Relaxed crystal structures

V4Ni7Sb4 (P-42m), relaxed in r2SCAN:
{"group": "P-42m", "cell": {"a": 5.817, "c": 6.385}, "sites": [["V", "4n", 0.2558, 0.2558, 0.242], ["Ni", "1a", 0, 0, 0], ["Ni", "1b", 0.5, 0.5, 0.5], ["Ni", "1c", 0, 0, 0.5], ["Ni", "2e", 0.5, 0, 0], ["Ni", "2f", 0.5, 0, 0.5], ["Sb", "4n", 0.252, 0.252, 0.7533]]}

AgBiNi2O5 (Pmc21), relaxed in r2SCAN:
{"group": "Pmc2_1", "cell": {"a": 3.818, "b": 5.218, "c": 10.87}, "sites": [["Ni", "2a", 0, -0.0485, 0.122], ["Ni", "2a", 0, 0.5361, 0.8674], ["O", "2a", 0, 0.8299, -0.036], ["O", "2a", 0, 0.7682, 0.2824], ["O", "2a", 0, 0.7359, 0.7157], ["O", "2b", 0.5, -0.0644, 0.1364], ["O", "2b", 0.5, 0.4632, 0.8983], ["Bi", "2b", 0.5, -0.0277, 0.3436], ["Ag", "2b", 0.5, 0.538, 0.6127]]}

Ni4Rh5H3 (Immm), relaxed in r2SCAN:
{"group": "Immm", "cell": {"a": 7.99, "b": 8.014, "c": 3.757}, "sites": [["Rh", "2a", 0, 0, 0], ["Rh", "4e", 0.33, 0, 0], ["Rh", "4g", 0, 0.3265, 0], ["Ni", "8n", 0.3328, 0.3278, 0], ["H", "2c", 0.5, 0.5, 0], ["H", "4f", 0.1811, 0.5, 0]]}

Ni7Rh4H4 (C2/m), relaxed in r2SCAN:
{"group": "C2/m", "cell": {"a": 13.255, "b": 3.756, "c": 5.874, "beta": 106.08}, "sites": [["Ni", "2a", 0, 0, 0], ["Ni", "4i", 0.5482, 0, 0.7363], ["Ni", "4i", 0.182, 0, 0.9075], ["Ni", "4i", 0.7251, 0, 0.6485], ["Rh", "4i", 0.0943, 0, 0.4654], ["Rh", "4i", 0.6395, 0, 0.1724], ["H", "4i", 0.5901, 0, 0.4643], ["H", "4i", 0.1376, 0, 0.1727]]}

Ni8Rh3Pd2H5 (C2/m), relaxed in r2SCAN:
{"group": "I2/m", "cell": {"a": 9.52, "b": 3.793, "c": 9.448, "beta": 89.59}, "sites": [["Rh", "2a", 0, 0, 0], ["Rh", "4i", 0.7104, 0, 0.5345], ["Pd", "4i", 0.469, 0, 0.7116], ["Ni", "4i", 0.39, 0, 0.0607], ["Ni", "4i", 0.9339, 0, 0.3924], ["Ni", "4i", 0.1672, 0, 0.2361], ["Ni", "4i", 0.2346, 0, 0.8382], ["H", "2b", 0, 0.5, 0], ["H", "4i", 0.198, 0, 0.0348], ["H", "4i", 0.9453, 0, 0.1962]]}

Ni10Rh3H5 (C2/m), relaxed in r2SCAN:
{"group": "I2/m", "cell": {"a": 9.458, "b": 3.695, "c": 9.213, "beta": 89.07}, "sites": [["Rh", "2a", 0, 0, 0], ["Rh", "4i", 0.7017, 0, 0.5383], ["Ni", "4i", 0.4556, 0, 0.7014], ["Ni", "4i", 0.3939, 0, 0.0814], ["Ni", "4i", 0.9235, 0, 0.3771], ["Ni", "4i", 0.1476, 0, 0.2338], ["Ni", "4i", 0.232, 0, 0.8356], ["H", "2b", 0, 0.5, 0], ["H", "4i", 0.2108, 0, 0.0397], ["H", "4i", 0.8942, 0, 0.5771]]}

Ni7Rh4H4 (I4/mmm), relaxed in r2SCAN:
{"group": "I4/mmm", "cell": {"a": 2.644, "c": 39.321}, "sites": [["Ni", "2a", 0, 0, 0], ["Ni", "4e", 0, 0, 0.461], ["Ni", "4e", 0, 0, 0.0825], ["Ni", "4e", 0, 0, 0.3709], ["Rh", "4e", 0, 0, 0.177], ["Rh", "4e", 0, 0, 0.2746], ["H", "4e", 0, 0, 0.4163], ["H", "4e", 0, 0, 0.1278]]}

Ni7Rh4H4 (I4/mmm), relaxed in r2SCAN:
{"group": "I4/mmm", "cell": {"a": 2.626, "c": 40.241}, "sites": [["Ni", "2a", 0, 0, 0], ["Rh", "4e", 0, 0, 0.4551], ["Ni", "4e", 0, 0, 0.0901], ["Rh", "4e", 0, 0, 0.3655], ["Ni", "4e", 0, 0, 0.1816], ["Ni", "4e", 0, 0, 0.2727], ["H", "4e", 0, 0, 0.3168], ["H", "4e", 0, 0, 0.2275]]}
